Relaxed crystal structures

NaSrN (P-62m), relaxed in r2SCAN:
{"group": "P-62m", "cell": {"a": 6.7, "c": 3.896}, "sites": [["Sr", "3g", 0.5926, 0, 0.5], ["Na", "3f", 0.2443, 0, 0], ["N", "2c", "1/3", "2/3", 0], ["N", "1b", 0, 0, 0.5]]}

NaSr2Zn2N3 (I4/mmm), relaxed in r2SCAN:
{"group": "I4/mmm", "cell": {"a": 3.826, "c": 19.865}, "sites": [["Na", "2b", 0, 0, 0.5], ["Sr", "4e", 0, 0, 0.3092], ["Zn", "4e", 0, 0, 0.0898], ["N", "2a", 0, 0, 0], ["N", "4e", 0, 0, 0.181]]}

NaSr2Zn2N3 (I4/mmm), relaxed in r2SCAN:
{"group": "I4/mmm", "cell": {"a": 3.627, "c": 19.535}, "sites": [["Na", "2b", 0, 0, 0.5], ["Sr", "4e", 0, 0, 0.1176], ["Zn", "4d", 0, 0.5, 0.25], ["N", "2a", 0, 0, 0], ["N", "4e", 0, 0, 0.3099]]}

NaSr2Pd3Zn2 (Cmcm), relaxed in r2SCAN:
{"group": "Cmcm", "cell": {"a": 4.398, "b": 11.121, "c": 14.676}, "sites": [["Sr", "8f", 0, 0.4188, 0.1159], ["Na", "4c", 0, 0.1299, 0.25], ["Zn", "8f", 0, 0.7122, 0.0898], ["Pd", "8f", 0, 0.1193, 0.0365], ["Pd", "4c", 0, 0.8074, 0.25]]}
